Relaxed crystal structures

La5CO4 (Immm), relaxed in r2SCAN:
{"group": "Immm", "cell": {"a": 3.715, "b": 5.223, "c": 18.409}, "sites": [["La", "2a", 0, 0, 0], ["La", "4i", 0, 0, 0.1996], ["La", "4i", 0, 0, 0.3999], ["C", "2d", 0.5, 0, 0.5], ["O", "4j", 0.5, 0, 0.1021], ["O", "4j", 0.5, 0, 0.2933]]}

CaLa2C (P-3m1), relaxed in PBEsol:
{"group": "P-3m1", "cell": {"a": 3.713, "c": 10.046}, "sites": [["Ca", "1a", 0, 0, 0], ["La", "2d", "1/3", "2/3", 0.3575], ["C", "1b", 0, 0, 0.5]]}

La2C (R-3m), relaxed in r2SCAN:
{"group": "R-3m", "cell": {"a": 3.741, "c": 20.957}, "sites": [["La", "6c", 0, 0, 0.2643], ["C", "3a", 0, 0, 0]]}

La2Ru2Si2C (C2/m), relaxed in r2SCAN:
{"group": "C2/m", "cell": {"a": 11.339, "b": 4.126, "c": 7.194, "beta": 126.85}, "sites": [["La", "4i", 0.4414, 0, 0.6942], ["Ru", "4i", 0.1936, 0, 0.0844], ["Si", "4i", 0.1839, 0, 0.7424], ["C", "2a", 0, 0, 0]]}

La2Ru2Si2C (C2/m), relaxed in PBEsol:
{"group": "C2/m", "cell": {"a": 11.203, "b": 4.123, "c": 7.137, "beta": 128.42}, "sites": [["La", "4i", 0.4385, 0, 0.6971], ["Ru", "4i", 0.1985, 0, 0.0898], ["Si", "4i", 0.1724, 0, 0.7305], ["C", "2a", 0, 0, 0]]}

La2Co2AlC (Immm), relaxed in r2SCAN:
{"group": "Immm", "cell": {"a": 4.216, "b": 6.024, "c": 9.065}, "sites": [["La", "4i", 0, 0, 0.3109], ["Co", "4g", 0, 0.2056, 0], ["Al", "2b", 0, 0.5, 0.5], ["C", "2d", 0.5, 0, 0.5]]}

La9In3C2 (P-3m1), relaxed in r2SCAN:
{"group": "P-3m1", "cell": {"a": 7.339, "c": 9.027}, "sites": [["La", "3e", 0.5, 0, 0], ["La", "6i", 0.1707, 0.8293, 0.329], ["In", "1a", 0, 0, 0], ["In", "2d", "1/3", "2/3", 0.6665], ["C", "2d", "1/3", "2/3", 0.1808]]}

La9In3C2 (P4/mmm), relaxed in r2SCAN:
{"group": "P4/mmm", "cell": {"a": 5.23, "c": 15.478}, "sites": [["La", "1c", 0.5, 0.5, 0], ["La", "2h", 0.5, 0.5, 0.332], ["La", "4i", 0, 0.5, 0.1669], ["La", "2e", 0, 0.5, 0.5], ["In", "1a", 0, 0, 0], ["In", "2g", 0, 0, 0.3375], ["C", "2h", 0.5, 0.5, 0.1755]]}
